Relaxed surfaces of PtTe2 (P-3m1)

Miller indices refer to the conventional cell with roughly a = 4.0 Å, c = 5.2 Å. A slab's termination, or an adsorbate's site, needn't be the most stable one. Unless it was free, the lattice is the bulk crystal's, which may come from another functional.

A (0001) slab with CO added as an adsorbate (1 C, 1 O, 6 Pt and 12 Te atoms), relaxed in RPBE with the first 9 atoms held:
20
Lattice="0 6.9995 0 -6.0618 3.4998 0 0 0 22.331" pbc="T T F"
Te -2.021 1.167 4.067
Te -4.041 4.666 4.067
Te 0 4.666 4.067
Pt 0 0 5.466
Pt -2.021 3.5 5.466
Pt -4.041 7 5.466
Te -4.041 2.333 6.866
Te 0 2.333 6.866
Te -2.021 5.833 6.866
Te -4.075 4.64 12.084
Te -0.033 4.641 12.084
Te -2.054 8.139 12.084
Pt -2.054 3.474 13.482
Pt -4.074 6.973 13.482
Pt -0.033 6.973 13.483
Te -0.033 2.308 14.88
Te -2.054 5.806 14.881
Te -4.074 9.306 14.881
C -0.097 2.164 19.634
O -5.839 6.452 20.393

A (0001) slab (6 Pt and 12 Te atoms), relaxed in RPBE with the first 9 atoms held:
18
Lattice="0 6.9995 0 -6.0618 3.4998 0 0 0 22.331" pbc="T T F"
Te -2.021 1.167 4.067
Te -4.041 4.666 4.067
Te 0 4.666 4.067
Pt 0 0 5.466
Pt -2.021 3.5 5.466
Pt -4.041 7 5.466
Te -4.041 2.333 6.866
Te 0 2.333 6.866
Te -2.021 5.833 6.866
Te -4.075 4.64 12.084
Te -0.033 4.641 12.084
Te -2.054 8.139 12.084
Pt -2.054 3.474 13.482
Pt -4.074 6.973 13.482
Pt -0.033 6.973 13.483
Te -0.033 2.308 14.88
Te -2.054 5.806 14.881
Te -4.074 9.306 14.881

A (0001) slab with C added as an adsorbate (1 C, 6 Pt and 12 Te atoms), relaxed in RPBE with the first 9 atoms held:
19
Lattice="0 6.9995 0 -6.0618 3.4998 0 0 0 22.331" pbc="T T F"
Te -2.021 1.167 4.067
Te -4.041 4.666 4.067
Te 0 4.666 4.067
Pt 0 0 5.466
Pt -2.021 3.5 5.466
Pt -4.041 7 5.466
Te -4.041 2.333 6.866
Te 0 2.333 6.866
Te -2.021 5.833 6.866
Te -2.275 7.718 12.31
Te -0.748 5.22 12.539
Te -4.416 4.706 12.836
Pt -2.318 3.702 14.009
Pt -4.197 7.046 13.979
Pt -0.416 0.275 14.259
Te -0.23 2.747 15.353
Te -3.581 9.06 15.617
C -5.53 9.846 15.699
Te -0.852 5.791 17.053

A (0001) slab with N added as an adsorbate (1 N, 6 Pt and 12 Te atoms), relaxed in RPBE with the first 9 atoms held:
19
Lattice="0 6.9995 0 -6.0618 3.4998 0 0 0 22.331" pbc="T T F"
Te -2.021 1.167 4.067
Te -4.041 4.666 4.067
Te 0 4.666 4.067
Pt 0 0 5.466
Pt -2.021 3.5 5.466
Pt -4.041 7 5.466
Te -4.041 2.333 6.866
Te 0 2.333 6.866
Te -2.021 5.833 6.866
Te 0 4.482 12.634
Te -4.154 4.464 12.778
Te -1.908 7.964 12.778
Pt -2.013 3.339 14.101
Pt -4.048 6.839 14.101
Pt 0 6.668 14.232
Te -2.104 5.614 15.549
Te -3.958 9.113 15.549
Te 0 2.724 15.825
N 0 0.769 15.954

A (0001) slab with CO added as an adsorbate (1 C, 1 O, 6 Pt and 12 Te atoms), relaxed in r2SCAN+rVV10 with the first 9 atoms held:
20
Lattice="0 6.9995 0 -6.0618 3.4998 0 0 0 22.2853" pbc="T T F"
Te -2.021 1.167 5.866
Te -4.041 4.666 5.866
Te 0 4.666 5.866
Pt 0 0 7.252
Pt -2.021 3.5 7.252
Pt -4.041 7 7.252
Te -4.041 2.333 8.592
Te 0 2.333 8.592
Te -2.021 5.833 8.592
Te -2.019 1.166 11.198
Te -4.045 4.665 11.197
Te 0 4.67 11.197
Pt -0.001 0 12.543
Pt -2.022 3.499 12.533
Pt -4.042 7.001 12.533
Te -4.038 2.331 13.925
Te -0.001 2.339 13.923
Te -2.026 5.831 13.923
C -0.418 7.238 16.933
O -1.207 7.687 17.601

A (0001) slab (6 Pt and 12 Te atoms), relaxed in HSE06+D4 with the first 9 atoms held:
18
Lattice="0 6.9995 0 -6.0618 3.4998 0 0 0 22.2853" pbc="T T F"
Te -2.021 1.167 5.866
Te -4.041 4.666 5.866
Te 0 4.666 5.866
Pt 0 0 7.252
Pt -2.021 3.5 7.252
Pt -4.041 7 7.252
Te -4.041 2.333 8.592
Te 0 2.333 8.592
Te -2.021 5.833 8.592
Te -2.021 1.167 10.996
Te -4.041 4.666 10.996
Te 0 4.666 10.996
Pt 0 0 12.305
Pt -2.021 3.5 12.305
Pt -4.041 7 12.305
Te -4.041 2.333 13.655
Te 0 2.333 13.655
Te -2.021 5.833 13.655

A (0001) slab with H added as an adsorbate (1 H, 6 Pt and 12 Te atoms), relaxed in HSE06+D4 with the first 9 atoms held:
19
Lattice="0 6.9995 0 -6.0618 3.4998 0 0 0 22.2853" pbc="T T F"
Te -2.021 1.167 5.866
Te -4.041 4.666 5.866
Te 0 4.666 5.866
Pt 0 0 7.252
Pt -2.021 3.5 7.252
Pt -4.041 7 7.252
Te -4.041 2.333 8.592
Te 0 2.333 8.592
Te -2.021 5.833 8.592
Te 0 4.693 10.904
Te -1.972 1.294 11.098
Te -4.09 4.793 11.098
Pt 0 0.004 12.317
Pt -2.028 3.674 12.356
Pt -4.034 7.173 12.356
H 0 1.229 13.374
Te -4.042 2.461 13.694
Te -2.019 5.961 13.694
Te 0 3.206 14.028

A (0001) slab with CO added as an adsorbate (1 C, 1 O, 6 Pt and 12 Te atoms), relaxed in HSE06+D4 with the first 9 atoms held:
20
Lattice="0 6.9995 0 -6.0618 3.4998 0 0 0 22.2853" pbc="T T F"
Te -2.021 1.167 5.866
Te -4.041 4.666 5.866
Te 0 4.666 5.866
Pt 0 0 7.252
Pt -2.021 3.5 7.252
Pt -4.041 7 7.252
Te -4.041 2.333 8.592
Te 0 2.333 8.592
Te -2.021 5.833 8.592
Te -2.019 1.166 10.974
Te -4.043 4.666 10.974
Te 0 4.669 10.974
Pt 0.001 0 12.288
Pt -2.022 3.499 12.281
Pt -4.041 7.002 12.281
Te -4.039 2.333 13.636
Te 0 2.338 13.631
Te -2.024 5.832 13.63
C -0.393 7.223 16.581
O -1.126 7.646 17.32

A (0001) slab with O added as an adsorbate (1 O, 6 Pt and 12 Te atoms), relaxed in RPBE with the first 9 atoms held:
19
Lattice="0 6.9995 0 -6.0618 3.4998 0 0 0 22.331" pbc="T T F"
Te -2.021 1.167 4.067
Te -4.041 4.666 4.067
Te 0 4.666 4.067
Pt 0 0 5.466
Pt -2.021 3.5 5.466
Pt -4.041 7 5.466
Te -4.041 2.333 6.866
Te 0 2.333 6.866
Te -2.021 5.833 6.866
Te -5.976 8.117 12.949
Te -3.919 4.615 12.954
Te -1.916 8.086 12.954
Pt -1.915 3.41 14.376
Pt -5.931 3.453 14.376
Pt -3.964 6.955 14.374
Te -1.919 5.774 15.651
Te -3.935 2.273 15.778
Te -5.957 5.771 15.778
O -1.928 5.779 17.492

A (0001) slab with O added as an adsorbate (1 O, 6 Pt and 12 Te atoms), relaxed in RPBE with the first 9 atoms held:
19
Lattice="0 6.9995 0 -6.0618 3.4998 0 0 0 22.331" pbc="T T F"
Te -2.021 1.167 4.067
Te -4.041 4.666 4.067
Te 0 4.666 4.067
Pt 0 0 5.466
Pt -2.021 3.5 5.466
Pt -4.041 7 5.466
Te -4.041 2.333 6.866
Te 0 2.333 6.866
Te -2.021 5.833 6.866
Te -1.935 1.12 12.281
Te -3.888 4.524 12.336
Te -5.857 8.109 12.336
Pt -5.987 3.46 13.625
Pt -1.853 3.389 13.721
Pt -3.858 6.915 13.723
Te -5.898 5.703 15.082
Te -1.823 5.759 15.082
Te -3.475 2.011 15.408
O -2.078 1.209 16.422

A (0001) slab with OH added as an adsorbate (1 H, 1 O, 6 Pt and 12 Te atoms), relaxed in RPBE with the first 9 atoms held:
20
Lattice="0 6.9995 0 -6.0618 3.4998 0 0 0 22.331" pbc="T T F"
Te -2.021 1.167 4.067
Te -4.041 4.666 4.067
Te 0 4.666 4.067
Pt 0 0 5.466
Pt -2.021 3.5 5.466
Pt -4.041 7 5.466
Te -4.041 2.333 6.866
Te 0 2.333 6.866
Te -2.021 5.833 6.866
Te -2.244 7.811 12.278
Te -4.381 4.302 12.381
Te -0.293 4.251 12.399
Pt -4.297 6.632 13.71
Pt -2.357 3.078 13.757
Pt -0.345 6.596 13.783
Te -2.375 5.408 15.139
Te -4.382 8.913 15.142
Te -0.468 1.855 15.26
O -1.592 1.015 16.833
H -1.788 1.735 17.462
